Relaxed structures from a DFT study of Na on W's site in free-standing monolayer 2H-WSe2

They can include metastable forms and reference structures, such as a clean host or a free molecule. Learned potentials proposed many of the starting structures, and made any amorphous part.

A slab (NaSe72W35, charge +2, net moment 1 μB), relaxed in r2SCAN+rVV10:
108
Lattice="19.7951 0 0 -9.8975 17.143 0 0 0 19" pbc="T T F"
Se 6.597 1.91 7.836
Se 9.897 1.912 7.828
Se 13.199 1.912 7.831
Se 0.003 2.124 7.798
Se 4.949 4.761 7.829
Se 8.248 4.766 7.834
Se 11.55 4.764 7.832
Se 14.844 4.762 7.828
Se -1.668 4.864 7.819
Se 1.671 4.863 7.815
Se -3.305 7.647 7.829
Se 3.306 7.646 7.832
Se 6.606 7.618 7.831
Se 9.897 7.619 7.837
Se 13.191 7.62 7.831
Se -0.001 7.66 7.826
Se -4.94 10.464 7.834
Se -1.646 10.487 7.828
Se 1.646 10.485 7.826
Se 4.938 10.466 7.834
Se 8.253 10.481 7.837
Se 11.544 10.479 7.842
Se -6.534 13.279 7.816
Se -3.273 13.322 7.835
Se -0.002 13.33 7.827
Se 3.271 13.322 7.829
Se 6.539 13.281 7.815
Se -8.076 16.085 7.815
Se 8.07 16.092 7.81
Se -4.867 16.16 7.815
Se -1.631 16.193 7.829
Se 1.629 16.19 7.827
Se 4.857 16.158 7.817
Se 3.259 1.886 7.874
Se 16.537 1.888 7.864
Se 9.896 13.378 7.89
Na 0 0.022 9.501
W 6.628 -0.001 9.504
W 9.9 0.009 9.498
W 13.16 0.004 9.5
W 4.945 2.861 9.502
W 8.252 2.861 9.5
W 11.546 2.859 9.5
W 14.853 2.858 9.497
W -1.626 2.999 9.498
W 1.629 3.005 9.501
W 3.321 5.75 9.502
W 6.592 5.715 9.501
W 9.901 5.712 9.5
W 13.201 5.717 9.5
W -3.324 5.754 9.5
W 0.005 5.774 9.5
W -1.651 8.596 9.502
W 1.647 8.594 9.501
W 4.958 8.569 9.501
W 8.247 8.578 9.503
W 11.548 8.571 9.505
W 14.841 8.569 9.502
W -6.581 11.41 9.511
W -3.29 11.42 9.503
W 0.002 11.432 9.501
W 3.286 11.426 9.501
W 6.585 11.406 9.508
W 9.897 11.427 9.512
W -8.118 14.222 9.519
W 8.116 14.223 9.525
W -4.917 14.266 9.502
W -1.632 14.291 9.501
W 1.632 14.287 9.501
W 4.914 14.259 9.5
W -6.487 17.064 9.507
W 6.494 17.063 9.49
Se 3.257 1.89 11.132
Se 16.541 1.884 11.125
Se 6.6 1.912 11.168
Se 9.899 1.912 11.17
Se 13.2 1.913 11.167
Se -0.003 2.122 11.201
Se 4.95 4.761 11.174
Se 8.248 4.766 11.166
Se 11.55 4.763 11.167
Se 14.845 4.759 11.17
Se -1.67 4.862 11.179
Se 1.67 4.862 11.186
Se -3.304 7.645 11.174
Se 3.306 7.646 11.171
Se 6.605 7.616 11.172
Se 9.896 7.615 11.168
Se 13.193 7.616 11.173
Se -0.001 7.66 11.175
Se -4.937 10.461 11.176
Se -1.644 10.486 11.176
Se 1.646 10.485 11.176
Se 4.935 10.461 11.172
Se 8.248 10.474 11.179
Se 11.548 10.471 11.177
Se -6.523 13.274 11.202
Se -3.269 13.323 11.17
Se 0 13.332 11.174
Se 3.269 13.324 11.172
Se 6.519 13.267 11.2
Se 9.898 13.369 11.151
Se -8.079 16.092 11.191
Se 8.082 16.082 11.191
Se -4.863 16.163 11.192
Se -1.629 16.194 11.174
Se 1.631 16.19 11.174
Se 4.87 16.165 11.181

A slab (NaSe72W35, charge +2, net moment 3 μB), relaxed in r2SCAN+rVV10:
108
Lattice="19.7951 0 0 -9.8975 17.143 0 0 0 19" pbc="T T F"
Se 6.589 1.903 7.833
Se 9.899 1.906 7.832
Se 13.211 1.902 7.828
Se 0.012 2.164 7.796
Se 11.552 4.749 7.833
Se 4.946 4.758 7.832
Se 8.252 4.755 7.836
Se 14.85 4.753 7.835
Se -1.663 4.878 7.815
Se 1.671 4.882 7.8
Se -3.31 7.648 7.825
Se 6.602 7.607 7.832
Se 9.896 7.605 7.832
Se 13.198 7.608 7.831
Se -0.003 7.671 7.83
Se 3.311 7.65 7.832
Se -4.945 10.466 7.827
Se -1.648 10.492 7.83
Se 1.644 10.489 7.828
Se 4.934 10.466 7.828
Se 8.246 10.453 7.828
Se 11.548 10.451 7.836
Se -6.549 13.286 7.818
Se -3.283 13.32 7.834
Se -0.005 13.336 7.829
Se 3.275 13.32 7.826
Se 6.544 13.27 7.825
Se 9.893 13.306 7.847
Se -8.127 16.085 7.841
Se 8.121 16.068 7.817
Se -4.89 16.157 7.801
Se -1.641 16.192 7.837
Se 1.636 16.184 7.833
Se 4.884 16.156 7.818
Se 3.246 1.887 7.878
Se 16.559 1.877 7.876
W 9.9 0.006 9.502
W 13.175 0.002 9.502
Na -0.03 0.092 9.497
W 8.244 2.849 9.501
W 11.559 2.845 9.501
W 14.861 2.844 9.5
W 4.944 2.856 9.502
W -1.625 3.021 9.499
W 1.634 3.045 9.502
W 6.594 5.706 9.501
W 9.906 5.705 9.501
W 13.198 5.707 9.5
W -3.314 5.759 9.5
W 0.013 5.78 9.5
W 3.31 5.752 9.501
W 11.547 8.548 9.501
W -1.663 8.599 9.501
W 1.653 8.598 9.501
W 4.96 8.576 9.501
W 8.248 8.56 9.502
W 14.842 8.575 9.501
W -6.584 11.401 9.502
W -3.301 11.418 9.502
W 0 11.44 9.502
W 3.288 11.428 9.502
W 6.583 11.382 9.503
W 9.892 11.398 9.502
W 8.178 14.194 9.502
W 11.605 14.181 9.502
W -4.923 14.279 9.503
W -1.644 14.284 9.503
W 1.639 14.276 9.503
W 4.909 14.259 9.503
W 6.529 17.037 9.502
W -6.501 17.052 9.503
W -3.299 17.139 9.503
Se 3.246 1.888 11.127
Se 16.559 1.878 11.125
Se 6.59 1.904 11.171
Se 9.9 1.907 11.171
Se 13.212 1.903 11.174
Se 0.013 2.162 11.203
Se 11.552 4.75 11.169
Se 4.946 4.759 11.17
Se 8.252 4.756 11.166
Se 14.85 4.753 11.166
Se -1.663 4.876 11.185
Se 1.671 4.884 11.201
Se -3.31 7.647 11.176
Se 3.311 7.65 11.17
Se 6.602 7.607 11.17
Se 9.896 7.604 11.171
Se 13.198 7.607 11.171
Se -0.004 7.67 11.171
Se -4.945 10.465 11.177
Se -1.648 10.491 11.174
Se 1.644 10.488 11.175
Se 4.934 10.465 11.176
Se 8.246 10.453 11.176
Se 11.548 10.45 11.168
Se -6.549 13.286 11.187
Se -3.283 13.319 11.171
Se -0.005 13.336 11.177
Se 3.275 13.319 11.179
Se 6.545 13.272 11.181
Se 9.893 13.306 11.158
Se -8.13 16.087 11.162
Se 8.123 16.073 11.184
Se -4.89 16.157 11.204
Se -1.641 16.193 11.168
Se 1.636 16.185 11.171
Se 4.884 16.157 11.185

A slab (NaSe72W35, charge +1), relaxed in r2SCAN+rVV10:
108
Lattice="19.7951 0 0 -9.8975 17.143 0 0 0 19" pbc="T T F"
Se 6.6 1.908 7.826
Se 9.9 1.911 7.827
Se 13.197 1.908 7.834
Se -0.002 2.11 7.804
Se 4.953 4.761 7.824
Se 8.251 4.763 7.83
Se 11.547 4.763 7.834
Se 14.842 4.759 7.833
Se -1.671 4.856 7.814
Se 1.668 4.857 7.81
Se -3.307 7.641 7.828
Se 3.307 7.643 7.823
Se 6.604 7.618 7.824
Se 9.898 7.619 7.833
Se 13.192 7.616 7.828
Se -0.001 7.655 7.825
Se -4.933 10.458 7.828
Se -1.643 10.48 7.823
Se 1.644 10.481 7.823
Se 4.934 10.461 7.828
Se 8.251 10.476 7.832
Se 11.543 10.475 7.833
Se -6.525 13.267 7.815
Se -3.267 13.315 7.827
Se 0.002 13.327 7.825
Se 3.269 13.317 7.831
Se 6.526 13.271 7.82
Se -8.069 16.084 7.804
Se 8.067 16.088 7.813
Se -4.855 16.159 7.811
Se -1.624 16.186 7.826
Se 1.628 16.186 7.831
Se 4.855 16.16 7.821
Se 3.261 1.881 7.864
Se 16.532 1.882 7.871
Se 9.896 13.379 7.873
Na 0 -0.001 9.497
W 6.637 0 9.494
W 9.898 0.009 9.498
W 13.159 0 9.503
W 4.947 2.856 9.492
W 8.25 2.856 9.494
W 11.545 2.856 9.499
W 14.848 2.856 9.502
W -1.635 2.997 9.498
W 1.635 2.997 9.493
W -3.318 5.747 9.498
W 3.318 5.747 9.492
W 6.598 5.717 9.493
W 9.897 5.715 9.497
W 13.197 5.717 9.499
W 0 5.763 9.494
W -1.652 8.59 9.497
W 1.653 8.59 9.495
W 4.955 8.568 9.495
W 8.245 8.572 9.497
W 11.55 8.571 9.499
W 14.84 8.568 9.499
W -6.578 11.396 9.499
W -3.284 11.416 9.498
W 0 11.429 9.498
W 3.284 11.416 9.499
W 6.579 11.396 9.501
W 9.898 11.432 9.501
W -8.117 14.229 9.498
W 8.118 14.229 9.506
W -4.905 14.261 9.497
W -1.631 14.279 9.498
W 1.632 14.279 9.501
W 4.906 14.261 9.504
W -6.483 17.059 9.495
W 6.484 17.06 9.503
Se 3.263 1.884 11.122
Se 16.534 1.884 11.13
Se 9.9 13.378 11.131
Se 6.598 1.91 11.16
Se 9.896 1.912 11.168
Se 13.195 1.91 11.169
Se 0.002 2.11 11.186
Se 4.952 4.76 11.159
Se 8.248 4.763 11.159
Se 11.545 4.764 11.163
Se 14.843 4.761 11.167
Se -1.667 4.858 11.18
Se 1.67 4.857 11.176
Se -3.306 7.641 11.168
Se 3.307 7.639 11.164
Se 6.603 7.615 11.166
Se 9.897 7.618 11.162
Se 13.192 7.616 11.17
Se 0.001 7.654 11.166
Se -4.932 10.458 11.169
Se -1.643 10.479 11.171
Se 1.643 10.478 11.171
Se 4.933 10.456 11.169
Se 8.251 10.473 11.167
Se 11.545 10.474 11.167
Se -6.524 13.269 11.181
Se -3.268 13.316 11.167
Se -0.001 13.325 11.173
Se 3.267 13.314 11.172
Se 6.524 13.267 11.187
Se -8.065 16.089 11.189
Se 8.071 16.088 11.196
Se -4.854 16.161 11.179
Se -1.628 16.187 11.167
Se 1.625 16.186 11.172
Se 4.856 16.16 11.187

A slab (NaSe72W35, charge +1, net moment 2 μB), relaxed in r2SCAN+rVV10:
108
Lattice="19.7951 0 0 -9.8975 17.143 0 0 0 19" pbc="T T F"
Se 6.588 1.908 7.835
Se 9.898 1.909 7.831
Se 13.207 1.908 7.835
Se 0 2.172 7.797
Se 4.947 4.759 7.834
Se 8.247 4.757 7.837
Se 11.549 4.757 7.837
Se 14.848 4.759 7.834
Se -1.67 4.889 7.812
Se 1.671 4.888 7.812
Se 6.601 7.61 7.831
Se 9.898 7.605 7.834
Se 13.194 7.61 7.831
Se -3.31 7.656 7.83
Se 0 7.677 7.83
Se 3.31 7.656 7.831
Se -4.941 10.468 7.83
Se -1.647 10.495 7.828
Se 1.647 10.495 7.828
Se 4.942 10.468 7.83
Se 8.246 10.453 7.835
Se 11.549 10.453 7.835
Se -6.546 13.28 7.818
Se -3.279 13.325 7.832
Se 0 13.339 7.828
Se 3.28 13.325 7.833
Se 6.548 13.281 7.819
Se 9.898 13.304 7.847
Se -8.127 16.077 7.836
Se 8.128 16.079 7.839
Se -4.887 16.159 7.812
Se -1.639 16.193 7.835
Se 1.639 16.194 7.835
Se 4.886 16.159 7.812
Se 3.239 1.885 7.879
Se 16.556 1.886 7.877
W 6.609 0.001 9.502
W 9.898 0.011 9.501
W 13.186 0.002 9.502
Na 0.001 0.105 9.498
W 4.935 2.854 9.501
W 8.246 2.851 9.501
W 11.55 2.851 9.501
W 14.86 2.854 9.501
W -1.629 3.04 9.5
W 1.629 3.04 9.502
W 6.594 5.711 9.501
W 9.898 5.706 9.501
W 13.202 5.711 9.501
W -3.318 5.761 9.501
W 0 5.787 9.5
W 3.319 5.761 9.501
W -1.655 8.606 9.5
W 1.655 8.606 9.5
W 4.959 8.576 9.501
W 8.247 8.554 9.502
W 11.549 8.554 9.502
W 14.836 8.577 9.501
W -3.293 11.426 9.501
W 0 11.442 9.501
W 3.294 11.426 9.502
W 6.586 11.399 9.503
W 9.898 11.398 9.503
W 13.21 11.399 9.502
W -8.183 14.181 9.503
W 8.184 14.181 9.504
W -4.922 14.271 9.502
W -1.638 14.287 9.501
W 1.639 14.287 9.502
W 4.922 14.271 9.503
W -6.513 17.05 9.503
W 6.513 17.051 9.502
Se 3.239 1.887 11.126
Se 16.557 1.887 11.125
Se 6.588 1.908 11.168
Se 9.898 1.909 11.172
Se 13.207 1.909 11.168
Se 0 2.171 11.203
Se 4.947 4.759 11.168
Se 8.247 4.756 11.165
Se 11.549 4.757 11.165
Se 14.848 4.759 11.168
Se -1.67 4.889 11.189
Se 1.67 4.889 11.189
Se 6.601 7.61 11.171
Se 9.898 7.605 11.169
Se 13.195 7.61 11.171
Se -3.309 7.656 11.171
Se 0 7.677 11.171
Se 3.31 7.655 11.171
Se -4.94 10.468 11.173
Se -1.646 10.495 11.173
Se 1.647 10.495 11.174
Se 4.941 10.467 11.174
Se 8.246 10.452 11.171
Se 11.55 10.452 11.17
Se -6.546 13.28 11.186
Se -3.278 13.324 11.17
Se 0 13.339 11.174
Se 3.279 13.324 11.171
Se 6.547 13.28 11.187
Se 9.898 13.304 11.16
Se -8.129 16.081 11.166
Se 8.131 16.081 11.166
Se -4.885 16.159 11.193
Se -1.638 16.194 11.168
Se 1.639 16.193 11.168
Se 4.887 16.16 11.193

A slab (NaSe72W35, charge +1, net moment 4 μB), relaxed in r2SCAN+rVV10:
108
Lattice="19.7951 0 0 -9.8975 17.143 0 0 0 19" pbc="T T F"
Se 6.617 1.909 7.83
Se 9.91 1.908 7.832
Se 13.214 1.9 7.827
Se 0.05 2.088 7.819
Se 14.858 4.749 7.833
Se -1.644 4.837 7.816
Se 1.677 4.849 7.805
Se 4.965 4.773 7.829
Se 8.266 4.766 7.832
Se 11.562 4.756 7.832
Se -3.302 7.632 7.826
Se 3.309 7.638 7.828
Se 6.611 7.618 7.833
Se 9.905 7.619 7.832
Se 13.202 7.614 7.83
Se -0.001 7.65 7.827
Se -4.946 10.469 7.827
Se -1.651 10.48 7.827
Se 1.637 10.474 7.826
Se 4.925 10.456 7.824
Se 8.251 10.474 7.829
Se 11.548 10.474 7.835
Se -6.551 13.309 7.818
Se -3.283 13.321 7.829
Se -0.012 13.326 7.825
Se 3.26 13.308 7.824
Se 6.528 13.261 7.825
Se -8.102 16.138 7.826
Se 4.85 16.149 7.823
Se 8.062 16.068 7.791
Se -4.886 16.17 7.804
Se -1.638 16.19 7.829
Se 1.622 16.176 7.825
Se 3.313 1.913 7.854
Se 16.559 1.863 7.876
Se 9.89 13.358 7.866
W 9.899 0.001 9.497
W 11.568 2.849 9.498
W 14.867 2.841 9.497
W 4.977 2.872 9.498
W 8.262 2.862 9.498
W -1.6 2.971 9.497
W 1.695 2.994 9.497
W -3.301 5.737 9.497
W 3.318 5.746 9.497
W 6.612 5.715 9.498
W 9.915 5.714 9.498
W 13.208 5.71 9.497
W 0.017 5.76 9.498
W -4.947 8.572 9.498
W -1.656 8.584 9.497
W 1.65 8.582 9.498
W 4.954 8.571 9.499
W 8.256 8.577 9.499
W 11.554 8.565 9.499
W -6.585 11.419 9.499
W -3.298 11.419 9.498
W -0.005 11.428 9.497
W 3.278 11.415 9.498
W 6.568 11.375 9.501
W 9.895 11.425 9.501
W -8.171 14.239 9.501
W 4.889 14.245 9.499
W 8.132 14.224 9.506
W -4.918 14.281 9.498
W -1.645 14.283 9.497
W 1.626 14.27 9.498
W 6.514 17.02 9.495
W -6.477 17.118 9.499
W -3.279 17.14 9.498
W 3.249 17.138 9.497
Na 9.827 17.128 9.5
Se 3.312 1.914 11.142
Se 16.56 1.862 11.117
Se 9.892 13.356 11.14
Se 6.617 1.909 11.165
Se 9.91 1.908 11.164
Se 13.215 1.9 11.168
Se 0.047 2.09 11.179
Se 14.859 4.749 11.162
Se -1.645 4.838 11.178
Se 1.676 4.847 11.191
Se 4.965 4.773 11.166
Se 8.266 4.766 11.164
Se 11.562 4.756 11.164
Se -3.302 7.632 11.169
Se 3.308 7.637 11.168
Se 6.61 7.617 11.164
Se 9.905 7.618 11.165
Se 13.203 7.614 11.166
Se -0.001 7.65 11.169
Se -4.945 10.469 11.169
Se -1.651 10.479 11.168
Se 1.636 10.474 11.17
Se 4.924 10.454 11.174
Se 8.25 10.472 11.172
Se 11.549 10.473 11.164
Se -6.549 13.308 11.181
Se -3.283 13.321 11.166
Se -0.012 13.326 11.17
Se 3.258 13.308 11.174
Se 6.521 13.255 11.176
Se -8.1 16.141 11.172
Se 8.067 16.06 11.209
Se -4.884 16.17 11.192
Se -1.638 16.19 11.166
Se 1.623 16.176 11.171
Se 4.856 16.152 11.173

A slab (NaSe72W35, net moment 1 μB), relaxed in r2SCAN+rVV10:
108
Lattice="19.7951 0 0 -9.8975 17.143 0 0 0 19" pbc="T T F"
Se 6.593 1.902 7.834
Se 9.897 1.905 7.833
Se 13.2 1.902 7.833
Se 0.001 2.136 7.802
Se 4.948 4.752 7.837
Se 8.247 4.756 7.837
Se 11.547 4.757 7.837
Se 14.846 4.753 7.836
Se -1.668 4.865 7.817
Se 1.669 4.866 7.817
Se -3.308 7.643 7.83
Se 3.308 7.643 7.831
Se 6.602 7.611 7.833
Se 9.897 7.61 7.835
Se 13.193 7.611 7.832
Se 0 7.66 7.831
Se -4.935 10.46 7.828
Se -1.645 10.481 7.828
Se 1.646 10.481 7.828
Se 4.936 10.46 7.828
Se 8.248 10.464 7.834
Se 11.547 10.464 7.834
Se -6.543 13.277 7.828
Se -3.273 13.314 7.829
Se 0.001 13.325 7.828
Se 3.274 13.314 7.829
Se 6.544 13.277 7.828
Se -8.087 16.094 7.809
Se 8.092 16.096 7.81
Se -4.862 16.158 7.818
Se -1.629 16.182 7.831
Se 1.63 16.182 7.831
Se 4.865 16.159 7.819
Se 3.245 1.878 7.881
Se 16.546 1.881 7.877
Se 9.898 13.341 7.855
Na 0.002 0.018 9.498
W 9.898 -0.001 9.5
W 4.941 2.846 9.501
W 14.852 2.846 9.5
W 8.245 2.85 9.501
W 11.549 2.851 9.5
W -1.632 3.008 9.5
W 1.627 3.012 9.501
W 6.595 5.71 9.501
W 9.897 5.708 9.5
W 13.199 5.71 9.5
W -3.316 5.751 9.5
W 0.001 5.771 9.501
W 3.316 5.751 9.501
W -1.654 8.592 9.5
W 1.654 8.592 9.501
W 4.954 8.57 9.501
W 8.248 8.562 9.5
W 11.548 8.562 9.5
W 14.841 8.57 9.5
W -6.576 11.391 9.5
W -3.288 11.416 9.5
W 0 11.428 9.5
W 3.289 11.417 9.5
W 6.577 11.391 9.5
W 9.897 11.418 9.5
W -8.17 14.22 9.499
W 8.171 14.223 9.5
W -4.904 14.262 9.5
W -1.635 14.275 9.5
W 1.636 14.275 9.5
W 4.905 14.261 9.5
W -6.506 17.034 9.501
W 6.51 17.04 9.5
W -3.263 17.138 9.501
W 3.263 17.138 9.5
Se 3.245 1.877 11.122
Se 16.546 1.881 11.123
Se 9.899 13.341 11.145
Se 6.594 1.902 11.168
Se 9.897 1.905 11.167
Se 13.2 1.902 11.167
Se 0 2.134 11.198
Se 4.948 4.753 11.166
Se 8.247 4.756 11.164
Se 11.547 4.757 11.164
Se 14.846 4.753 11.165
Se -1.668 4.864 11.184
Se 1.669 4.866 11.186
Se -3.308 7.643 11.171
Se 3.308 7.644 11.171
Se 6.602 7.611 11.168
Se 9.898 7.61 11.166
Se 13.193 7.611 11.168
Se 0 7.66 11.17
Se -4.935 10.46 11.172
Se -1.645 10.481 11.172
Se 1.646 10.482 11.172
Se 4.936 10.461 11.172
Se 8.248 10.464 11.166
Se 11.547 10.465 11.166
Se -6.543 13.277 11.171
Se -3.273 13.314 11.171
Se 0.001 13.325 11.172
Se 3.274 13.314 11.171
Se 6.545 13.277 11.171
Se -8.088 16.094 11.191
Se 8.094 16.097 11.189
Se -4.862 16.157 11.183
Se -1.629 16.181 11.17
Se 1.63 16.181 11.17
Se 4.866 16.159 11.18

A slab (NaSe72W35, net moment 3 μB), relaxed in r2SCAN+rVV10:
108
Lattice="19.7951 0 0 -9.8975 17.143 0 0 0 19" pbc="T T F"
Se 6.603 1.912 7.837
Se 9.906 1.909 7.834
Se 13.215 1.904 7.837
Se 0.028 2.129 7.807
Se 4.958 4.772 7.835
Se 8.256 4.761 7.837
Se 11.557 4.757 7.838
Se 14.858 4.753 7.836
Se -1.659 4.866 7.819
Se 1.676 4.868 7.821
Se -3.305 7.649 7.833
Se 6.604 7.615 7.835
Se 9.903 7.61 7.836
Se 13.2 7.611 7.834
Se 0.001 7.667 7.831
Se 3.306 7.651 7.829
Se -4.944 10.472 7.832
Se -1.651 10.491 7.83
Se 1.639 10.489 7.83
Se 4.932 10.461 7.829
Se 8.246 10.459 7.833
Se 11.548 10.463 7.835
Se -6.552 13.296 7.813
Se -3.285 13.329 7.834
Se -0.008 13.336 7.83
Se 3.267 13.317 7.831
Se 6.529 13.265 7.815
Se -8.133 16.109 7.831
Se 8.098 16.056 7.814
Se -4.902 16.171 7.817
Se -1.643 16.194 7.834
Se 1.63 16.189 7.834
Se 4.873 16.153 7.817
Se 3.287 1.909 7.86
Se 16.565 1.87 7.882
Se 9.893 13.328 7.855
W 6.612 0.002 9.501
W 9.894 0.007 9.502
Na 19.745 0.061 9.499
W 14.871 2.848 9.501
W 4.955 2.868 9.502
W 8.258 2.857 9.502
W 11.559 2.851 9.502
W -1.595 3.004 9.501
W 1.672 3.001 9.501
W 6.606 5.715 9.502
W 9.905 5.709 9.502
W 13.21 5.708 9.501
W -3.31 5.754 9.502
W 0.004 5.781 9.502
W 3.323 5.765 9.502
W -4.954 8.577 9.501
W -1.652 8.6 9.502
W 1.653 8.598 9.502
W 4.952 8.574 9.501
W 8.251 8.562 9.501
W 11.553 8.561 9.501
W -6.589 11.413 9.5
W -3.296 11.428 9.501
W -0.007 11.439 9.502
W 3.285 11.421 9.501
W 6.574 11.391 9.5
W 9.896 11.409 9.499
W -8.174 14.209 9.499
W 8.149 14.185 9.499
W -4.93 14.275 9.5
W -1.644 14.289 9.501
W 1.631 14.282 9.501
W 4.907 14.257 9.5
W 6.514 17.034 9.499
W -6.513 17.112 9.5
W 3.275 17.138 9.501
Se 3.286 1.908 11.142
Se 16.566 1.869 11.119
Se 9.893 13.328 11.143
Se 6.603 1.912 11.166
Se 9.906 1.909 11.17
Se 13.215 1.904 11.166
Se 0.028 2.126 11.193
Se 4.958 4.771 11.169
Se 8.256 4.761 11.167
Se 11.557 4.757 11.165
Se 14.858 4.753 11.167
Se -1.659 4.865 11.183
Se 1.676 4.867 11.182
Se -3.305 7.649 11.171
Se 6.604 7.616 11.168
Se 9.903 7.611 11.166
Se 13.2 7.611 11.169
Se 0.001 7.667 11.173
Se 3.307 7.651 11.174
Se -4.945 10.473 11.17
Se -1.651 10.492 11.173
Se 1.64 10.489 11.173
Se 4.933 10.462 11.173
Se 8.246 10.46 11.167
Se 11.548 10.464 11.165
Se -6.553 13.297 11.187
Se -3.286 13.329 11.168
Se -0.008 13.337 11.173
Se 3.268 13.318 11.171
Se 6.53 13.266 11.184
Se -8.135 16.109 11.166
Se 8.1 16.056 11.183
Se -4.903 16.171 11.185
Se -1.644 16.194 11.17
Se 1.631 16.189 11.169
Se 4.875 16.152 11.183

A slab (NaSe72W35, charge +1), relaxed in HSE06:
108
Lattice="19.7233 0 0 -9.8616 17.0809 0 0 0 19" pbc="T T F"
Se 6.575 1.9 7.836
Se 9.862 1.904 7.834
Se 13.149 1.901 7.839
Se -0.002 2.119 7.81
Se 4.933 4.742 7.835
Se 8.219 4.745 7.838
Se 11.503 4.745 7.84
Se 14.788 4.743 7.838
Se -1.664 4.846 7.818
Se 1.661 4.846 7.815
Se -3.296 7.614 7.835
Se 0 7.63 7.833
Se 3.296 7.614 7.833
Se 6.58 7.589 7.833
Se 9.861 7.59 7.84
Se 13.143 7.588 7.835
Se -4.915 10.419 7.835
Se -1.636 10.442 7.831
Se 1.639 10.442 7.831
Se 4.916 10.421 7.835
Se 8.221 10.437 7.838
Se 11.502 10.435 7.839
Se -6.496 13.216 7.818
Se 6.496 13.22 7.819
Se -3.253 13.265 7.835
Se 0.002 13.278 7.831
Se 3.255 13.267 7.835
Se -8.026 16.018 7.809
Se 8.027 16.023 7.815
Se -4.833 16.096 7.816
Se -1.618 16.127 7.834
Se 1.622 16.128 7.836
Se 4.834 16.098 7.82
Se 3.245 1.872 7.878
Se 16.475 1.875 7.879
Se 9.861 13.331 7.881
Na 0.001 0 9.499
W 9.862 0.008 9.502
W 4.93 2.845 9.499
W 8.219 2.845 9.5
W 11.503 2.845 9.502
W 14.792 2.847 9.503
W -1.628 3.002 9.501
W 1.626 3.002 9.499
W -3.305 5.727 9.502
W 0 5.746 9.5
W 3.303 5.726 9.499
W 6.573 5.695 9.499
W 9.86 5.693 9.501
W 13.148 5.695 9.502
W 4.938 8.536 9.5
W 8.215 8.54 9.501
W 11.507 8.539 9.502
W 14.785 8.536 9.502
W -1.647 8.559 9.501
W 1.648 8.559 9.5
W -6.554 11.354 9.502
W -3.272 11.373 9.502
W 0.001 11.387 9.502
W 3.273 11.375 9.502
W 6.555 11.357 9.502
W 9.862 11.387 9.503
W -8.075 14.17 9.501
W -4.885 14.207 9.501
W -1.624 14.227 9.501
W 1.626 14.227 9.503
W 4.886 14.208 9.503
W 8.076 14.17 9.504
W -6.448 16.986 9.5
W 6.448 16.99 9.501
W -3.25 17.078 9.5
W 3.251 17.079 9.503
Se 3.245 1.873 11.12
Se 16.477 1.875 11.124
Se 9.863 13.332 11.124
Se 6.574 1.901 11.163
Se 9.86 1.904 11.168
Se 13.148 1.902 11.167
Se 0 2.118 11.189
Se 4.933 4.742 11.162
Se 8.217 4.745 11.162
Se 11.502 4.745 11.163
Se 14.789 4.744 11.166
Se -1.662 4.846 11.184
Se 1.662 4.846 11.183
Se -3.295 7.614 11.169
Se 0.001 7.629 11.167
Se 3.296 7.613 11.167
Se 6.579 7.587 11.167
Se 9.86 7.589 11.163
Se 13.143 7.588 11.169
Se -4.914 10.419 11.169
Se -1.636 10.441 11.172
Se 1.638 10.441 11.172
Se 4.916 10.419 11.168
Se 8.221 10.436 11.166
Se 11.502 10.435 11.166
Se -6.496 13.217 11.185
Se 6.496 13.218 11.187
Se -3.253 13.266 11.168
Se 0.001 13.278 11.172
Se 3.255 13.266 11.17
Se -8.026 16.021 11.191
Se 8.03 16.022 11.19
Se -4.833 16.097 11.184
Se -1.62 16.128 11.168
Se 1.62 16.128 11.169
Se 4.835 16.098 11.187
